Relaxed structures: Fm-3m Pd(100) on I-42m Cu2CdGeTe4(001)

5 cells of Pd(100) on 1 of Cu2CdGeTe4(001), with [031] along [100]; the film is strained by −0.1% and −0.1% in the plane and +0.4% along its normal. The learned potential PET-MAD placed the film on the substrate, for up to three pairs of terminations. DFT then relaxed up to 6 Å on each side of the interface, with the rest of the substrate held and the rest of the film rigid, and the same atoms of each slab alone.

The interface (Cd4Cu8Ge4Pd30Te16), relaxed in r2SCAN+rVV10:
62
Lattice="6.1527 0 0 0 6.1527 0 0 0 46.08" pbc="T T F"
Cu 3.08 0.031 6.708
Te 4.927 1.585 6.748
Te 1.264 4.595 6.75
Cd 3.074 3.067 8.323
Ge 6.15 6.15 8.439
Te 1.471 1.457 10.049
Te 4.674 4.692 10.047
Cu 3.076 0 11.381
Cu 0 3.076 11.381
Te 4.527 1.626 12.722
Te 1.626 4.527 12.722
Cd 0 0 14.366
Ge 3.076 3.076 14.366
Te 1.626 1.626 16.01
Te 4.527 4.527 16.01
Cu 3.076 0 17.35
Cu 0 3.076 17.35
Te 4.702 1.45 18.691
Te 1.45 4.702 18.691
Ge 0 0 20.335
Cd 3.076 3.076 20.335
Te 1.45 1.45 21.978
Te 4.702 4.702 21.978
Cu 3.076 0 23.319
Cu 0 3.076 23.319
Te 1.649 4.564 24.646
Te 4.562 1.536 24.652
Ge 3.291 3.227 26.295
Cd 0.049 5.869 26.591
Te 0.933 2.365 27.485
Cu 4.848 3.902 27.925
Te 3.506 0.164 28.023
Pd 1.642 0.92 29.635
Pd 5.467 5.809 29.595
Pd 4.168 2.117 29.662
Pd 2.889 4.501 29.706
Pd 0.445 3.406 29.753
Pd 3.527 0.269 31.644
Pd 5.993 1.492 31.662
Pd 2.307 2.743 31.673
Pd 4.76 3.956 31.659
Pd 1.053 5.225 31.669
Pd 1.684 0.895 33.627
Pd 4.145 2.119 33.62
Pd 0.454 3.354 33.617
Pd 2.913 4.588 33.621
Pd 5.372 5.811 33.623
Pd 3.529 0.278 35.563
Pd 5.99 1.508 35.563
Pd 2.299 2.739 35.563
Pd 4.76 3.969 35.563
Pd 1.068 5.2 35.563
Pd 1.683 0.892 37.499
Pd 4.144 2.122 37.499
Pd 0.452 3.353 37.499
Pd 2.913 4.583 37.499
Pd 5.374 5.814 37.499
Pd 3.527 0.276 39.424
Pd 5.988 1.507 39.424
Pd 2.297 2.737 39.424
Pd 4.758 3.968 39.424
Pd 1.066 5.199 39.424

The strained slab of Fm-3m Pd(100) alone (Pd30), relaxed in r2SCAN+rVV10:
30
Lattice="6.1527 0 0 0 6.1527 0 0 0 23.04" pbc="T T F"
Pd 1.689 0.912 6.691
Pd 4.151 2.141 6.691
Pd 0.458 3.373 6.691
Pd 2.92 4.603 6.691
Pd 5.381 5.833 6.692
Pd 3.535 0.295 8.616
Pd 5.996 1.526 8.616
Pd 2.305 2.756 8.616
Pd 4.766 3.987 8.617
Pd 1.074 5.217 8.617
Pd 1.689 0.91 10.553
Pd 4.15 2.14 10.553
Pd 0.459 3.371 10.553
Pd 2.919 4.601 10.553
Pd 5.38 5.832 10.553
Pd 3.535 0.294 12.488
Pd 5.996 1.524 12.488
Pd 2.305 2.755 12.488
Pd 4.766 3.986 12.488
Pd 1.074 5.216 12.488
Pd 1.689 0.908 14.425
Pd 4.15 2.139 14.425
Pd 0.458 3.369 14.425
Pd 2.919 4.6 14.425
Pd 5.38 5.83 14.425
Pd 3.533 0.293 16.349
Pd 5.994 1.523 16.349
Pd 2.303 2.754 16.349
Pd 4.764 3.984 16.349
Pd 1.072 5.215 16.349
